Relaxed structures from a DFT study of these cases:
- the reaction benzaldehyde → C7H6O* (in which the surface's O-Si bond parts) on amorphous SiO2 with 4.1 OH per nm²
- the reaction O-H* + benzaldehyde → O-(benzaldehyde·H)* on amorphous SiO2 with 4.1 OH per nm²
- benzaldehyde adsorbed on amorphous SiO2 with 4.1 OH per nm²

They can include metastable forms and reference structures, such as a clean host or a free molecule. Learned potentials proposed many of the starting structures, and made any amorphous part.

A slab (C7H18O61Si29), relaxed in r2SCAN+rVV10 with the first 34 atoms held:
115
Lattice="12.0481 0 0 -0.1842 12.0409 0 0 0 32.5" pbc="T T F"
H 6.495 8.504 6
H 1.397 2.37 6.221
H 5.891 4.253 6.189
H 11.44 11.547 6.236
O 0.269 11.59 6.618
O 0.771 2.226 6.933
O 8.161 3.645 7.092
H 10.634 4.226 7.212
Si 6.606 3.958 7.436
Si 6.571 8.685 7.449
Si 0.771 0.764 7.654
O 7.192 10.182 7.744
H 2.94 4.14 7.884
Si 9.444 3.98 8.027
O 5.941 2.668 8.148
O 7.549 7.546 8.092
O 5.076 8.57 8.086
O 2.237 0.405 8.21
O 6.488 5.182 8.481
O 9.145 0.083 8.704
O 11.695 0.874 8.784
O 9.067 5.368 8.81
O 3.884 10.753 8.875
O 9.703 2.679 8.951
Si 7.654 6.183 8.968
Si 7.948 10.878 9
Si 3.326 0.06 9.346
Si 10.2 1.178 9.301
Si 4.285 9.267 9.312
O 8.806 9.659 9.647
O 2.968 8.441 9.835
O 6.863 11.426 10.101
O 5.329 9.28 10.562
O 2.308 11.819 10.685
Si 3.02 4.293 9.328
O 3.012 5.889 9.458
O 4.469 1.166 9.662
Si 5.367 2.515 9.669
O 4.389 3.75 9.99
O 1.816 3.573 10.145
O 7.324 6.41 10.54
Si 2.845 7.018 10.57
O 6.531 2.625 10.805
O 10.359 1.098 10.901
Si 9.199 9.475 11.216
O 1.401 6.767 11.27
O 11.738 3.282 11.542
O 10.688 9.985 11.509
O 4.127 7.029 11.578
Si 1.305 3.304 11.659
O 9.001 7.959 11.707
Si 7.114 11.497 11.705
O 9.05 3.191 11.756
Si 10.457 2.37 11.909
Si 4.96 8.4 11.908
O 7.974 0.87 12.031
Si 7.621 2.442 11.997
Si 7.658 7.084 11.966
Si 2.008 0.271 12.144
O 8.177 10.361 12.097
O 1.947 1.909 12.23
O 0.338 11.768 12.389
O 6.403 7.991 12.486
O 1.725 4.56 12.63
Si 1.2 6.11 12.748
O 5.869 11.347 12.729
O 3.979 9.266 12.849
Si 11.416 10.566 12.831
O 7.948 6.076 13.191
O 2.775 11.632 13.275
O 10.724 1.843 13.4
O 11.758 6.083 13.394
O 0.218 9.312 13.4
O 7.142 2.784 13.506
O 1.985 7.192 13.682
O 10.335 11.225 13.865
Si 3.386 10.282 13.958
Si 1.19 8.449 14.376
Si 5.964 11.322 14.38
Si 10.329 0.701 14.48
H 4.092 3.284 14.48
H 5.642 5.214 14.544
H 8.066 10.595 14.648
Si 8.293 6.546 14.727
O 9.773 7.224 14.721
O 8.764 0.965 14.813
O 6.23 0.78 14.942
Si 7.411 1.887 14.868
Si 11.236 6.576 14.876
O 2.306 9.495 14.885
O 7.165 10.336 14.873
O 4.593 10.693 14.935
C 3.86 4.159 15.078
C 4.725 5.238 15.12
H 7.19 8.513 15.083
H 2.112 2.187 15.203
O 7.212 7.569 15.321
O 0.209 7.722 15.447
C 1.727 3.11 15.672
O 8.333 5.225 15.677
O 11.291 0.793 15.756
C 2.655 4.21 15.792
O 11.067 5.336 15.9
C 4.411 6.346 15.903
H 5.107 7.173 15.943
H 11.701 1.66 15.953
O 0.552 3.148 16.046
H 7.557 3.763 16.04
H 11.7 4.588 15.984
H 9.237 5.045 15.998
O 7.328 2.82 16.156
C 2.346 5.327 16.583
C 3.23 6.384 16.643
H 1.426 5.342 17.155
H 3.007 7.246 17.259

A slab (C7H18O61Si29), relaxed in r2SCAN+rVV10 with the first 34 atoms held:
115
Lattice="12.0481 0 0 -0.1842 12.0409 0 0 0 32.5" pbc="T T F"
H 6.495 8.504 6
H 1.397 2.37 6.221
H 5.891 4.253 6.189
H 11.44 11.547 6.236
O 0.269 11.59 6.618
O 0.771 2.226 6.933
O 8.161 3.645 7.092
H 10.634 4.226 7.212
Si 6.606 3.958 7.436
Si 6.571 8.685 7.449
Si 0.771 0.764 7.654
O 7.192 10.182 7.744
H 2.94 4.14 7.884
Si 9.444 3.98 8.027
O 5.941 2.668 8.148
O 7.549 7.546 8.092
O 5.076 8.57 8.086
O 2.237 0.405 8.21
O 6.488 5.182 8.481
O 9.145 0.083 8.704
O 11.695 0.874 8.784
O 9.067 5.368 8.81
O 3.884 10.753 8.875
O 9.703 2.679 8.951
Si 7.654 6.183 8.968
Si 7.948 10.878 9
Si 3.326 0.06 9.346
Si 10.2 1.178 9.301
Si 4.285 9.267 9.312
O 8.806 9.659 9.647
O 2.968 8.441 9.835
O 6.863 11.426 10.101
O 5.329 9.28 10.562
O 2.308 11.819 10.685
Si 2.964 4.277 9.342
O 2.971 5.873 9.479
Si 5.334 2.52 9.636
O 4.467 1.158 9.657
O 4.337 3.726 9.995
O 1.754 3.552 10.165
O 7.364 6.425 10.546
Si 2.874 7.019 10.586
O 6.577 2.641 10.654
O 10.284 1.084 10.912
Si 9.265 9.509 11.205
O 1.47 6.767 11.355
O 10.806 9.891 11.442
O 4.185 7.026 11.554
Si 1.282 3.245 11.694
O 11.71 3.165 11.677
O 9.021 8.013 11.734
Si 7.155 11.535 11.707
O 9.001 3.209 11.809
Si 7.522 2.531 11.946
Si 5.001 8.399 11.91
Si 10.366 2.316 11.968
Si 7.7 7.108 11.97
O 7.843 0.96 12.148
O 8.34 10.513 12.066
Si 2.027 0.233 12.153
O 1.954 1.863 12.252
O 0.353 11.718 12.394
O 6.451 8.019 12.483
O 1.721 4.492 12.656
Si 11.644 10.34 12.746
O 5.923 11.256 12.721
Si 1.256 6.048 12.797
O 4.03 9.23 12.885
O 0.652 9.161 13.083
O 8.003 6.099 13.191
O 6.759 3.063 13.263
O 2.814 11.586 13.254
O 11.783 6.104 13.369
O 10.467 1.749 13.474
O 2.102 7.004 13.82
Si 3.455 10.273 13.976
O 10.597 10.604 13.956
Si 1.357 8.373 14.326
Si 6.007 11.425 14.359
H 0.53 0.888 14.524
O 6.221 0.936 14.767
Si 6.848 2.416 14.757
Si 8.265 6.515 14.757
Si 11.342 6.551 14.894
O 9.805 7.006 14.866
O 2.416 9.44 14.915
O 4.651 10.77 14.931
Si 9.895 1.642 14.976
O 7.263 10.611 14.978
O 8.441 2.308 15.125
H 7.318 8.569 15.083
H 8.078 11.126 15.122
O 7.264 7.633 15.321
O 0.189 7.858 15.33
C 10.547 11.018 15.287
O 9.786 0.058 15.388
C 0.812 0.363 15.429
H 2.625 1.487 15.676
H 8.63 4.492 15.705
O 7.997 5.217 15.705
O 6.04 3.274 15.84
H 11.315 4.471 15.862
H 10.09 10.204 15.857
C 11.865 11.38 15.925
O 10.821 2.542 15.981
H 6.395 4.163 15.987
O 11.637 5.378 15.958
C 1.995 0.701 16.077
H 11.647 2.145 16.28
C 0.208 10.701 17.075
C 2.38 0.012 17.223
H 11.636 9.9 17.459
H 3.311 0.265 17.715
C 1.394 11.033 17.718
H 1.695 10.487 18.603

A slab (C7H18O61Si29), relaxed in r2SCAN+rVV10 with the first 34 atoms held:
115
Lattice="12.0481 0 0 -0.1842 12.0409 0 0 0 32.5" pbc="T T F"
H 6.495 8.504 6
H 1.397 2.37 6.221
H 5.891 4.253 6.189
H 11.44 11.547 6.236
O 0.269 11.59 6.618
O 0.771 2.226 6.933
O 8.161 3.645 7.092
H 10.634 4.226 7.212
Si 6.606 3.958 7.436
Si 6.571 8.685 7.449
Si 0.771 0.764 7.654
O 7.192 10.182 7.744
H 2.94 4.14 7.884
Si 9.444 3.98 8.027
O 5.941 2.668 8.148
O 7.549 7.546 8.092
O 5.076 8.57 8.086
O 2.237 0.405 8.21
O 6.488 5.182 8.481
O 9.145 0.083 8.704
O 11.695 0.874 8.784
O 9.067 5.368 8.81
O 3.884 10.753 8.875
O 9.703 2.679 8.951
Si 7.654 6.183 8.968
Si 7.948 10.878 9
Si 3.326 0.06 9.346
Si 10.2 1.178 9.301
Si 4.285 9.267 9.312
O 8.806 9.659 9.647
O 2.968 8.441 9.835
O 6.863 11.426 10.101
O 5.329 9.28 10.562
O 2.308 11.819 10.685
Si 3.019 4.293 9.328
O 3.009 5.888 9.461
O 4.469 1.167 9.662
Si 5.368 2.515 9.669
O 4.39 3.75 9.99
O 1.817 3.571 10.145
O 7.323 6.41 10.54
Si 2.844 7.019 10.572
O 6.532 2.625 10.805
O 10.358 1.097 10.901
Si 9.199 9.474 11.215
O 1.401 6.77 11.275
O 11.738 3.281 11.541
O 10.689 9.983 11.509
O 4.127 7.03 11.579
Si 1.304 3.304 11.659
O 9 7.959 11.706
Si 7.113 11.497 11.704
O 9.051 3.189 11.758
Si 10.458 2.369 11.91
Si 4.96 8.4 11.909
O 7.973 0.869 12.032
Si 7.62 2.442 11.998
Si 7.658 7.084 11.965
Si 2.008 0.271 12.144
O 8.177 10.361 12.098
O 1.947 1.908 12.231
O 0.338 11.768 12.387
O 6.403 7.991 12.486
O 1.723 4.56 12.63
O 5.869 11.346 12.728
Si 1.199 6.11 12.751
Si 11.417 10.565 12.831
O 3.98 9.266 12.85
O 7.948 6.074 13.19
O 2.774 11.631 13.275
O 10.728 1.841 13.399
O 11.757 6.082 13.398
O 0.221 9.313 13.399
O 7.14 2.784 13.506
O 1.985 7.19 13.688
O 10.335 11.223 13.864
Si 3.386 10.282 13.96
Si 1.19 8.449 14.378
Si 5.964 11.321 14.379
Si 10.329 0.7 14.48
H 4.065 3.292 14.479
H 5.626 5.214 14.557
H 8.065 10.573 14.619
Si 8.291 6.544 14.726
O 9.769 7.226 14.719
O 8.766 0.97 14.812
O 6.233 0.778 14.941
Si 7.41 1.888 14.867
Si 11.232 6.58 14.878
O 2.306 9.496 14.887
O 7.165 10.332 14.869
O 4.593 10.695 14.936
C 3.839 4.163 15.086
C 4.711 5.237 15.136
H 7.179 8.505 15.082
H 2.086 2.195 15.203
O 7.206 7.562 15.321
O 0.206 7.726 15.448
C 1.707 3.115 15.682
O 8.335 5.222 15.675
O 11.294 0.788 15.755
C 2.637 4.212 15.805
O 11.061 5.343 15.906
C 4.405 6.339 15.93
H 11.691 1.657 15.964
H 7.559 3.763 16.041
H 11.691 4.595 15.998
H 9.24 5.048 15.997
H 5.105 7.162 15.977
O 0.534 3.153 16.064
O 7.324 2.82 16.156
C 2.336 5.324 16.607
C 3.226 6.376 16.673
H 1.419 5.337 17.183
H 3.008 7.233 17.299

A slab (C7H18O61Si29), relaxed in r2SCAN+rVV10 with the first 34 atoms held:
115
Lattice="12.0481 0 0 -0.1842 12.0409 0 0 0 32.5" pbc="T T F"
H 6.495 8.504 6
H 1.397 2.37 6.221
H 5.891 4.253 6.189
H 11.44 11.547 6.236
O 0.269 11.59 6.618
O 0.771 2.226 6.933
O 8.161 3.645 7.092
H 10.634 4.226 7.212
Si 6.606 3.958 7.436
Si 6.571 8.685 7.449
Si 0.771 0.764 7.654
O 7.192 10.182 7.744
H 2.94 4.14 7.884
Si 9.444 3.98 8.027
O 5.941 2.668 8.148
O 7.549 7.546 8.092
O 5.076 8.57 8.086
O 2.237 0.405 8.21
O 6.488 5.182 8.481
O 9.145 0.083 8.704
O 11.695 0.874 8.784
O 9.067 5.368 8.81
O 3.884 10.753 8.875
O 9.703 2.679 8.951
Si 7.654 6.183 8.968
Si 7.948 10.878 9
Si 3.326 0.06 9.346
Si 10.2 1.178 9.301
Si 4.285 9.267 9.312
O 8.806 9.659 9.647
O 2.968 8.441 9.835
O 6.863 11.426 10.101
O 5.329 9.28 10.562
O 2.308 11.819 10.685
Si 2.965 4.275 9.342
O 2.964 5.871 9.481
Si 5.337 2.52 9.637
O 4.467 1.16 9.657
O 4.34 3.729 9.995
O 1.76 3.542 10.166
O 7.358 6.422 10.546
Si 2.871 7.018 10.587
O 6.581 2.643 10.654
O 10.289 1.079 10.911
Si 9.262 9.51 11.207
O 1.47 6.764 11.364
O 10.807 9.877 11.451
O 4.183 7.026 11.552
Si 1.287 3.237 11.695
O 11.716 3.161 11.679
O 9.013 8.013 11.73
Si 7.154 11.541 11.709
O 9.014 3.209 11.797
Si 7.532 2.539 11.943
Si 4.996 8.401 11.908
Si 10.372 2.31 11.968
Si 7.69 7.113 11.965
O 7.844 0.966 12.148
O 8.338 10.517 12.067
Si 2.028 0.224 12.156
O 1.951 1.854 12.257
O 0.359 11.697 12.398
O 6.446 8.027 12.481
O 1.731 4.483 12.657
O 5.917 11.274 12.72
Si 1.268 6.038 12.804
Si 11.653 10.319 12.752
O 4.027 9.23 12.885
O 0.66 9.136 13.088
O 7.986 6.116 13.199
O 6.784 3.092 13.258
O 2.817 11.581 13.256
O 11.798 6.084 13.392
O 10.474 1.735 13.471
O 2.119 6.989 13.825
Si 3.462 10.272 13.98
O 10.618 10.574 13.971
Si 1.376 8.36 14.333
Si 5.986 11.482 14.357
H 0.536 0.89 14.525
O 6.109 1.002 14.738
Si 6.852 2.435 14.75
Si 8.294 6.593 14.731
O 9.817 7.145 14.803
Si 11.319 6.578 14.886
O 2.428 9.433 14.92
O 4.657 10.771 14.932
Si 9.9 1.618 14.972
O 7.263 10.717 14.992
O 8.416 2.184 15.112
H 7.334 8.641 15.068
H 8.088 11.221 15.123
O 7.289 7.705 15.307
O 0.22 7.836 15.349
C 10.583 10.998 15.301
O 9.831 0.035 15.402
C 0.835 0.364 15.424
O 8.135 5.244 15.642
H 2.637 1.509 15.655
O 6.11 3.349 15.838
H 11.23 4.474 15.802
H 10.134 10.185 15.88
C -0.142 11.369 15.924
O 10.812 2.539 15.972
H 6.544 4.206 15.961
O 11.439 5.402 15.985
C 2.02 0.715 16.062
H 11.635 2.144 16.283
H 8.748 5.148 16.375
C 0.271 10.692 17.068
C 2.426 0.028 17.201
H 11.712 9.881 17.455
H 3.359 0.29 17.683
C 1.458 11.037 17.701
H 1.775 10.492 18.581

A slab (C7H18O61Si29), relaxed in r2SCAN+rVV10 with the first 34 atoms held:
115
Lattice="12.0481 0 0 -0.1842 12.0409 0 0 0 32.5" pbc="T T F"
H 6.495 8.504 6
H 1.397 2.37 6.221
H 5.891 4.253 6.189
H 11.44 11.547 6.236
O 0.269 11.59 6.618
O 0.771 2.226 6.933
O 8.161 3.645 7.092
H 10.634 4.226 7.212
Si 6.606 3.958 7.436
Si 6.571 8.685 7.449
Si 0.771 0.764 7.654
O 7.192 10.182 7.744
H 2.94 4.14 7.884
Si 9.444 3.98 8.027
O 5.941 2.668 8.148
O 7.549 7.546 8.092
O 5.076 8.57 8.086
O 2.237 0.405 8.21
O 6.488 5.182 8.481
O 9.145 0.083 8.704
O 11.695 0.874 8.784
O 9.067 5.368 8.81
O 3.884 10.753 8.875
O 9.703 2.679 8.951
Si 7.654 6.183 8.968
Si 7.948 10.878 9
Si 3.326 0.06 9.346
Si 10.2 1.178 9.301
Si 4.285 9.267 9.312
O 8.806 9.659 9.647
O 2.968 8.441 9.835
O 6.863 11.426 10.101
O 5.329 9.28 10.562
O 2.308 11.819 10.685
Si 3.023 4.296 9.327
O 3.047 5.893 9.445
O 4.474 1.161 9.66
Si 5.368 2.511 9.669
O 4.385 3.74 9.994
O 1.806 3.603 10.145
O 7.324 6.42 10.538
Si 2.855 7.015 10.559
O 6.533 2.619 10.807
O 10.354 1.1 10.903
O 1.397 6.764 11.228
Si 9.194 9.475 11.215
O 11.727 3.288 11.54
O 10.674 10.015 11.497
O 4.126 7.03 11.583
Si 1.296 3.317 11.659
O 9 7.963 11.718
Si 7.104 11.49 11.705
O 9.043 3.179 11.788
Si 10.458 2.368 11.915
Si 4.954 8.405 11.913
O 7.969 0.859 12.039
Si 7.61 2.43 12.009
Si 7.654 7.085 11.969
Si 2.012 0.282 12.141
O 8.169 10.355 12.105
O 1.936 1.915 12.199
O 0.348 11.763 12.397
O 6.398 7.99 12.496
O 1.695 4.58 12.628
Si 1.173 6.128 12.708
O 5.862 11.327 12.727
O 3.966 9.268 12.847
Si 11.412 10.572 12.823
O 7.941 6.057 13.177
O 11.715 6.137 13.318
O 2.792 11.65 13.263
O 10.747 1.836 13.405
O 0.162 9.289 13.387
O 7.109 2.759 13.514
O 1.955 7.209 13.644
O 10.349 11.239 13.878
Si 3.369 10.285 13.957
H 4.906 4.011 14.18
Si 1.167 8.455 14.36
H 7.997 10.371 14.432
Si 5.951 11.273 14.381
Si 10.3 0.715 14.472
H 3.814 1.802 14.495
H 5.076 6.284 14.567
Si 8.274 6.45 14.735
O 8.748 0.974 14.813
C 4.044 3.91 14.833
Si 11.225 6.576 14.824
O 9.737 7.171 14.756
Si 7.373 1.863 14.876
O 2.237 9.547 14.85
O 7.136 10.26 14.853
O 4.566 10.69 14.941
O 6.23 0.727 14.95
C 3.43 2.677 15.003
H 7.021 8.309 15.18
C 4.237 6.324 15.293
O 7.162 7.378 15.41
O 0.189 7.71 15.425
C 3.56 5.034 15.501
O 8.389 5.081 15.61
O 11.244 0.941 15.772
C 2.325 2.567 15.836
H 11.914 4.683 15.845
O 11.144 5.264 15.788
O 3.939 7.362 15.839
H 9.301 4.883 15.884
H 1.833 1.61 15.965
H 7.545 3.707 16.074
O 7.271 2.774 16.179
C 2.459 4.921 16.355
C 1.846 3.688 16.52
H 11.015 0.475 16.578
H 2.116 5.804 16.883
H 1.017 3.574 17.213

A slab (C7H18O61Si29), relaxed in r2SCAN+rVV10 with the first 34 atoms held:
115
Lattice="12.0481 0 0 -0.1842 12.0409 0 0 0 32.5" pbc="T T F"
H 6.495 8.504 6
H 1.397 2.37 6.221
H 5.891 4.253 6.189
H 11.44 11.547 6.236
O 0.269 11.59 6.618
O 0.771 2.226 6.933
O 8.161 3.645 7.092
H 10.634 4.226 7.212
Si 6.606 3.958 7.436
Si 6.571 8.685 7.449
Si 0.771 0.764 7.654
O 7.192 10.182 7.744
H 2.94 4.14 7.884
Si 9.444 3.98 8.027
O 5.941 2.668 8.148
O 7.549 7.546 8.092
O 5.076 8.57 8.086
O 2.237 0.405 8.21
O 6.488 5.182 8.481
O 9.145 0.083 8.704
O 11.695 0.874 8.784
O 9.067 5.368 8.81
O 3.884 10.753 8.875
O 9.703 2.679 8.951
Si 7.654 6.183 8.968
Si 7.948 10.878 9
Si 3.326 0.06 9.346
Si 10.2 1.178 9.301
Si 4.285 9.267 9.312
O 8.806 9.659 9.647
O 2.968 8.441 9.835
O 6.863 11.426 10.101
O 5.329 9.28 10.562
O 2.308 11.819 10.685
Si 3.009 4.295 9.331
O 2.999 5.89 9.471
O 4.471 1.165 9.661
Si 5.364 2.517 9.669
O 4.38 3.748 9.987
O 1.799 3.588 10.15
O 7.326 6.419 10.538
Si 2.846 7.024 10.581
O 6.53 2.63 10.807
O 10.357 1.094 10.901
Si 9.203 9.475 11.213
O 1.407 6.796 11.3
O 10.693 9.995 11.481
O 11.735 3.276 11.576
O 4.132 7.033 11.582
Si 1.305 3.314 11.671
O 9.006 7.962 11.716
Si 7.114 11.492 11.704
O 9.049 3.183 11.772
Si 10.453 2.356 11.919
Si 4.962 8.404 11.913
O 7.967 0.867 12.028
Si 7.613 2.44 12.003
Si 7.66 7.086 11.967
Si 2.015 0.288 12.14
O 8.188 10.366 12.1
O 1.961 1.921 12.218
O 0.336 11.798 12.37
O 6.409 7.997 12.491
O 1.709 4.577 12.637
O 5.875 11.325 12.731
Si 1.197 6.121 12.768
O 3.973 9.268 12.849
Si 11.437 10.575 12.792
O 7.952 6.058 13.176
O 0.263 9.321 13.32
O 2.774 11.64 13.269
O 10.712 1.814 13.411
O 11.735 6.112 13.394
O 7.138 2.766 13.515
O 1.972 7.186 13.731
O 10.365 11.2 13.856
Si 3.38 10.292 13.955
Si 1.186 8.482 14.359
Si 5.963 11.287 14.383
Si 10.308 0.659 14.479
H 8.038 10.454 14.583
Si 8.259 6.472 14.729
O 8.749 0.935 14.805
O 9.719 7.208 14.76
O 6.227 0.744 14.947
Si 7.396 1.856 14.865
H 11.525 3.68 14.856
Si 11.216 6.642 14.859
O 2.292 9.521 14.884
O 7.137 10.272 14.877
O 4.581 10.689 14.939
H 1.436 2.194 15.118
H 7.043 8.34 15.149
H 3.896 2.117 15.4
O 7.129 7.402 15.38
O 0.143 7.825 15.417
C 1.96 3.03 15.571
O 8.389 5.112 15.621
C 3.337 2.986 15.728
O 11.249 0.739 15.778
C 11.794 4.125 15.82
O 11.194 5.407 15.927
H 7.606 3.7 16.044
C 1.239 4.147 15.995
H 9.253 5.016 16.052
O 7.311 2.776 16.167
H 11.222 1.569 16.286
C 4.004 4.064 16.305
H 5.079 4.025 16.425
C 1.906 5.22 16.581
C 3.289 5.177 16.729
O 11.153 3.306 16.783
H 1.35 6.089 16.911
H 3.808 6.018 17.172
H 11.532 3.512 17.647

A slab (H12O60Si29), relaxed in r2SCAN+rVV10 with the first 34 atoms held:
101
Lattice="12.0481 0 0 -0.1842 12.0409 0 0 0 32.5" pbc="T T F"
H 6.495 8.504 6
H 1.397 2.37 6.221
H 5.891 4.253 6.189
H 11.44 11.547 6.236
O 0.269 11.59 6.618
O 0.771 2.226 6.933
O 8.161 3.645 7.092
H 10.634 4.226 7.212
Si 6.606 3.958 7.436
Si 6.571 8.685 7.449
Si 0.771 0.764 7.654
O 7.192 10.182 7.744
H 2.94 4.14 7.884
Si 9.444 3.98 8.027
O 5.941 2.668 8.148
O 7.549 7.546 8.092
O 5.076 8.57 8.086
O 2.237 0.405 8.21
O 6.488 5.182 8.481
O 9.145 0.083 8.704
O 11.695 0.874 8.784
O 9.067 5.368 8.81
O 3.884 10.753 8.875
O 9.703 2.679 8.951
Si 7.654 6.183 8.968
Si 7.948 10.878 9
Si 3.326 0.06 9.346
Si 10.2 1.178 9.301
Si 4.285 9.267 9.312
O 8.806 9.659 9.647
O 2.968 8.441 9.835
O 6.863 11.426 10.101
O 5.329 9.28 10.562
O 2.308 11.819 10.685
Si 3.017 4.295 9.329
O 3.014 5.891 9.455
O 4.471 1.165 9.66
Si 5.367 2.515 9.67
O 4.386 3.748 9.988
O 1.809 3.594 10.157
O 7.322 6.419 10.536
Si 2.854 7.018 10.569
O 6.529 2.623 10.811
O 10.352 1.095 10.902
Si 9.196 9.473 11.215
O 1.409 6.781 11.273
O 11.729 3.279 11.548
O 10.682 9.995 11.503
O 4.136 7.026 11.574
Si 1.298 3.308 11.669
O 9.001 7.959 11.715
Si 7.107 11.492 11.704
O 9.043 3.182 11.774
Si 10.452 2.365 11.912
Si 4.961 8.4 11.91
O 7.966 0.862 12.034
Si 7.61 2.435 12.011
Si 7.655 7.082 11.966
Si 2.011 0.279 12.142
O 8.179 10.362 12.104
O 1.946 1.913 12.217
O 0.335 11.779 12.374
O 6.407 7.997 12.49
O 1.69 4.568 12.649
Si 1.18 6.119 12.74
O 5.863 11.324 12.724
O 3.965 9.254 12.846
Si 11.428 10.571 12.815
O 7.94 6.051 13.171
O 11.715 6.139 13.345
O 2.765 11.619 13.268
O 10.725 1.83 13.403
O 0.228 9.309 13.366
O 7.135 2.758 13.523
O 1.967 7.168 13.713
O 10.371 11.219 13.888
Si 3.372 10.274 13.956
Si 1.176 8.449 14.367
Si 5.953 11.278 14.377
Si 10.306 0.7 14.471
H 8.013 10.41 14.479
Si 8.237 6.461 14.731
O 8.748 0.932 14.807
Si 11.197 6.602 14.834
O 9.706 7.182 14.756
O 6.228 0.728 14.949
Si 7.387 1.85 14.875
O 2.284 9.495 14.883
O 7.136 10.262 14.852
O 4.575 10.673 14.936
H 7.028 8.342 15.128
O 7.113 7.406 15.367
O 0.156 7.748 15.423
O 8.344 5.111 15.633
O 11.26 0.96 15.753
O 11.109 5.313 15.831
H 11.848 4.709 15.93
H 9.251 4.926 15.929
H 7.54 3.699 16.07
O 7.32 2.754 16.186
H 11.189 0.386 16.516
